Relaxed structures: C2/m Zn2V2O7(021) on Fd-3m La2Hf2O7(110)

2 cells of Zn2V2O7(021) on 1 of La2Hf2O7(110), with [11-2] along [1-10]; the film is strained by +2.1% and −3.5% in the plane and +0.7% along its normal. The learned potential PET-MAD placed the film on the substrate, for up to three pairs of terminations. DFT then relaxed up to 6 Å on each side of the interface, with the rest of the substrate held and the rest of the film rigid, and the same atoms of each slab alone.

The interface (20 Hf, 20 La, 154 O, 24 V and 24 Zn atoms), relaxed in r2SCAN+rVV10:
242
Lattice="7.5917 0 0 0 10.7363 0 0 0 53.76" pbc="T T F"
O 1.687 8.109 7.139
O 5.905 8.106 7.144
La 3.79 9.571 7.349
Hf 7.59 9.229 7.483
O 1.476 0.012 7.7
O 6.118 0.011 7.698
O 3.797 0.723 8.977
La 1.924 6.697 9.111
La 5.668 6.697 9.109
O 0 2.124 9.23
O 3.796 5.185 9.22
O 0.001 5.505 9.248
O 3.793 8.301 9.166
Hf 1.805 1.203 9.301
Hf 5.788 1.2 9.3
O 0.002 8.545 9.295
O 2.256 2.701 10.665
O 5.335 2.703 10.662
O 1.581 10.7 10.802
O 6.01 10.699 10.804
La 7.59 4.045 10.966
Hf 3.795 4.097 10.991
Hf 0 9.323 11.192
La 3.795 9.255 11.207
O 2.236 5.364 11.488
O 5.355 5.362 11.49
O 1.579 8.074 11.479
O 6.014 8.072 11.476
O 3.796 0 13.012
La 1.898 1.342 13.012
La 5.694 1.342 13.012
O 0 2.684 13.012
O 3.796 3.165 13.012
O 0 5.849 13.012
Hf 1.898 6.71 13.012
Hf 5.694 6.71 13.012
O 3.796 7.572 13.012
O 0 10.256 13.012
O 2.238 5.368 14.57
O 5.354 5.368 14.57
O 1.558 8.052 14.57
O 6.034 8.052 14.57
La 0 4.026 14.91
Hf 3.796 4.026 14.91
Hf 0 9.394 14.91
La 3.796 9.394 14.91
O 1.558 0 15.249
O 6.034 0 15.249
O 2.238 2.684 15.249
O 5.354 2.684 15.249
O 3.796 0.481 16.808
Hf 1.898 1.342 16.808
Hf 5.694 1.342 16.808
O 0 2.203 16.808
O 3.796 4.887 16.808
O 0 5.368 16.808
La 1.898 6.71 16.808
La 5.694 6.71 16.808
O 3.796 8.052 16.808
O 0 8.533 16.808
O 1.558 0 18.366
O 6.034 0 18.366
O 2.238 2.684 18.366
O 5.354 2.684 18.366
La 0 4.026 18.705
Hf 3.796 4.026 18.705
Hf 0 9.394 18.705
La 3.796 9.394 18.705
O 2.238 5.368 19.045
O 5.354 5.368 19.045
O 1.558 8.052 19.045
O 6.034 8.052 19.045
O 3.792 0.006 20.596
La 1.921 1.411 20.578
La 5.662 1.394 20.584
O 7.577 2.697 20.613
O 3.789 3.199 20.633
O 0.004 5.848 20.572
Hf 1.885 6.667 20.584
Hf 5.714 6.665 20.601
O 3.801 7.552 20.604
O 7.586 10.269 20.615
O 5.34 5.33 22.111
O 1.548 8.046 22.12
O 2.237 5.396 22.174
O 6.058 8.029 22.177
La 3.811 9.211 22.385
Hf 0.009 9.338 22.454
La 7.517 4.011 22.637
Hf 3.796 4.098 22.648
O 1.653 10.73 22.778
O 5.941 10.694 22.817
O 2.182 2.747 22.862
O 5.321 2.671 22.927
Hf 1.804 1.284 24.243
Hf 5.748 1.193 24.326
O 7.566 5.518 24.257
O 7.549 2.098 24.413
O 3.794 5.168 24.403
La 1.902 6.659 24.357
O 0.148 8.635 24.372
O 3.688 8.353 24.476
La 5.668 6.731 24.596
O 3.763 1.106 24.843
O 5.946 10.429 25.739
O 1.47 10.678 25.715
Hf 0.009 9.323 26.245
O 7.015 7.345 26.45
La 3.593 9.819 26.361
O 4.267 7.38 26.924
O 7.327 1.595 27.434
O 1.636 8.69 27.408
O 2.755 5.494 28.267
Zn 7.185 7.105 28.31
O 6.452 9.164 28.25
O 1.997 2.898 28.445
V 3.939 6.79 28.428
O 4.437 0.244 28.527
O 0.152 5.251 28.656
V 0.459 1.657 28.848
O 5.381 6.095 29.04
O 1.762 0.466 29.078
Zn 3.362 1.68 29.138
V 1.59 4.49 29.131
Zn 1.845 9.23 29.22
V 5.743 10.21 29.359
O 3.504 8.06 29.499
Zn 6.03 4.362 29.594
O 6.878 0.615 29.863
O 7.504 3.065 29.853
O 0.46 7.914 30.052
O 4.484 2.933 30.179
O 1.937 4.615 30.753
O 5.351 9.546 30.902
O 2.182 9.414 31.381
Zn 3.9 8.353 31.518
O 6.224 4.636 31.556
V 0.587 8.091 31.741
Zn 7.486 3.031 31.849
O 3.385 1.04 31.916
V 4.374 2.449 31.851
O 0.835 1.305 31.957
O 4.104 6.451 32.059
O 6.621 7.326 32.288
V 1.841 0.118 32.449
O 5.881 1.839 32.372
O 1.615 7.02 32.414
Zn 2.434 5.218 32.544
V 5.667 5.928 32.516
Zn 6.044 10.55 32.549
O 0.197 9.578 32.766
O 3.799 3.686 32.876
O 0.772 3.964 33.321
O 4.568 9.332 33.321
O 1.942 0.071 34.142
O 5.738 5.439 34.142
O 6.383 0.071 34.602
O 2.588 5.439 34.602
Zn 4.105 4.103 34.925
Zn 0.309 9.471 34.925
V 0.834 3.736 35.015
V 4.629 9.104 35.015
O 4.542 2.14 35.119
O 0.746 7.508 35.119
O 7.181 2.562 35.334
O 3.385 7.93 35.334
O 2.232 2.977 35.544
O 6.027 8.345 35.544
Zn 2.67 1.015 35.741
V 5.939 1.381 35.65
Zn 6.465 6.383 35.741
V 2.143 6.749 35.65
O 0.402 5.051 36.059
O 4.198 10.42 36.059
O 4.841 5.044 36.522
O 1.045 10.412 36.522
O 6.011 1.151 37.344
O 2.215 6.519 37.344
O 2.861 1.151 37.804
O 6.656 6.519 37.804
Zn 0.582 5.183 38.126
Zn 4.378 10.551 38.126
V 4.902 4.815 38.217
V 1.106 10.184 38.217
O 1.019 3.22 38.32
O 4.814 8.588 38.32
O 3.658 3.641 38.535
O 7.454 9.009 38.535
O 6.3 4.057 38.745
O 2.505 9.425 38.745
Zn 6.738 2.095 38.942
V 2.416 2.46 38.851
Zn 2.942 7.463 38.942
V 6.212 7.828 38.851
O 0.675 0.763 39.261
O 4.471 6.131 39.261
O 5.114 0.755 39.723
O 1.318 6.123 39.723
O 2.488 2.231 40.545
O 6.284 7.599 40.545
O 7 2.313 40.987
O 3.204 7.681 40.987
Zn 0.897 0.976 41.328
Zn 4.693 6.344 41.328
V 5.122 0.512 41.406
O 5.11 4.401 41.432
V 1.326 5.88 41.406
O 1.314 9.769 41.432
O 0.076 4.774 41.871
O 2.715 5.098 41.918
O 3.872 10.142 41.871
O 6.511 10.466 41.918
V 6.394 3.549 42.029
V 2.598 8.917 42.029
O 4.78 1.963 42.316
Zn 3.078 3.15 42.254
O 0.984 7.331 42.316
Zn 6.874 8.518 42.254
O 1.668 1.807 42.968
O 5.464 7.175 42.968
O 6.402 3.376 43.778
O 2.606 8.745 43.778
O 3.575 3.441 44.25
O 7.371 8.809 44.25
Zn 4.977 2.104 44.372
Zn 1.181 7.472 44.372
O 7.446 0.804 44.743
V 1.298 1.662 44.664
O 3.65 6.173 44.743
V 5.094 7.03 44.664
O 5.07 0.348 44.952
Zn 7.312 4.599 44.972
O 1.274 5.716 44.952
Zn 3.516 9.968 44.972
V 2.719 4.599 45.279
V 6.514 9.967 45.279
O 1.163 3.261 45.398
O 4.958 8.629 45.398
O 2.414 0.712 45.453
O 6.21 6.08 45.453
O 3.208 4.466 46.767
O 7.004 9.834 46.767

The strained slab of C2/m Zn2V2O7(021) alone (84 O, 24 V and 24 Zn atoms), relaxed in r2SCAN+rVV10:
132
Lattice="7.5917 0 0 0 10.7363 0 0 0 33.6" pbc="T T F"
O 0.104 1.671 7.009
O 3.887 7.021 6.958
O 4.7 0.068 8.33
O 0.959 5.455 8.287
O 5.967 8.253 8.328
O 2.171 2.878 8.383
V 4.416 6.898 8.433
V 0.604 1.553 8.494
O 5.867 5.778 8.696
Zn 7.407 6.912 8.727
O 2.044 0.408 8.775
Zn 3.589 1.542 8.789
O 3.522 5.318 9.031
O 7.263 10.719 9.044
V 2.05 4.492 9.096
V 5.829 9.843 9.09
Zn 2.155 9.385 9.346
Zn 5.906 4.051 9.374
O 7.335 2.727 9.498
O 3.576 8.05 9.475
O 0.715 8.131 9.931
O 4.506 2.752 10.021
O 1.651 4.364 10.778
O 5.47 9.675 10.787
O 6.13 4.3 11.415
O 2.35 9.456 11.422
Zn 0.213 3.019 11.508
Zn 4.068 8.339 11.471
O 0.91 1.152 11.707
V 4.603 2.527 11.749
V 0.668 8.03 11.688
O 6.827 6.947 11.849
O 4.24 6.377 11.9
O 3.556 1.132 11.972
O 6.051 1.813 12.245
V 2.111 0.205 12.333
V 5.737 5.706 12.342
O 1.802 7.046 12.337
Zn 2.455 5.165 12.406
Zn 6.164 10.556 12.433
O 0.144 9.321 12.73
O 3.909 3.73 12.759
O 0.837 3.92 13.197
O 4.633 9.288 13.197
O 2.007 0.027 14.019
O 5.803 5.395 14.019
O 6.448 0.027 14.479
O 2.653 5.395 14.479
Zn 4.17 4.059 14.802
Zn 0.374 9.427 14.802
V 0.898 3.692 14.892
V 4.694 9.06 14.892
O 4.607 2.096 14.996
O 0.811 7.464 14.996
O 7.246 2.518 15.21
O 3.45 7.886 15.21
O 2.297 2.933 15.421
O 6.092 8.301 15.421
V 6.004 1.337 15.527
V 2.208 6.705 15.527
Zn 2.734 0.971 15.618
Zn 6.53 6.339 15.618
O 0.467 5.008 15.936
O 4.263 10.376 15.936
O 4.906 5 16.399
O 1.11 10.368 16.399
O 6.076 1.107 17.221
O 2.28 6.475 17.221
O 2.925 1.107 17.681
O 6.721 6.475 17.681
Zn 0.647 5.139 18.003
Zn 4.443 10.507 18.003
V 4.967 4.771 18.093
V 1.171 10.139 18.093
O 1.084 3.176 18.197
O 4.879 8.544 18.197
O 3.723 3.597 18.412
O 7.519 8.966 18.412
O 6.365 4.013 18.622
O 2.569 9.381 18.622
V 2.481 2.416 18.728
V 6.277 7.784 18.728
Zn 6.803 2.051 18.819
Zn 3.007 7.419 18.819
O 0.74 0.719 19.137
O 4.536 6.087 19.137
O 5.178 0.711 19.6
O 1.383 6.079 19.6
O 2.553 2.187 20.422
O 6.348 7.555 20.422
O 7.065 2.269 20.864
O 3.269 7.637 20.864
Zn 0.962 0.932 21.205
Zn 4.758 6.3 21.205
V 5.187 0.468 21.283
O 5.175 4.357 21.309
V 1.391 5.836 21.283
O 1.379 9.725 21.309
O 0.141 4.73 21.748
O 3.937 10.098 21.748
O 2.78 5.054 21.795
O 6.576 10.422 21.795
V 6.459 3.505 21.906
V 2.663 8.873 21.906
Zn 3.143 3.106 22.131
Zn 6.939 8.474 22.131
O 4.845 1.919 22.193
O 1.049 7.287 22.193
O 1.733 1.763 22.845
O 5.528 7.131 22.845
O 6.467 3.332 23.655
O 2.671 8.701 23.655
O 3.64 3.397 24.127
O 7.436 8.765 24.127
Zn 5.042 2.06 24.249
Zn 1.246 7.428 24.249
V 1.363 1.618 24.541
V 5.159 6.986 24.541
O 7.511 0.76 24.62
O 3.715 6.128 24.62
O 5.135 0.304 24.829
Zn 7.377 4.556 24.849
O 1.339 5.672 24.829
Zn 3.581 9.924 24.849
V 2.784 4.555 25.156
V 6.579 9.923 25.156
O 2.479 0.668 25.33
O 1.228 3.217 25.275
O 6.275 6.036 25.33
O 5.023 8.585 25.275
O 3.273 4.422 26.644
O 7.069 9.79 26.644
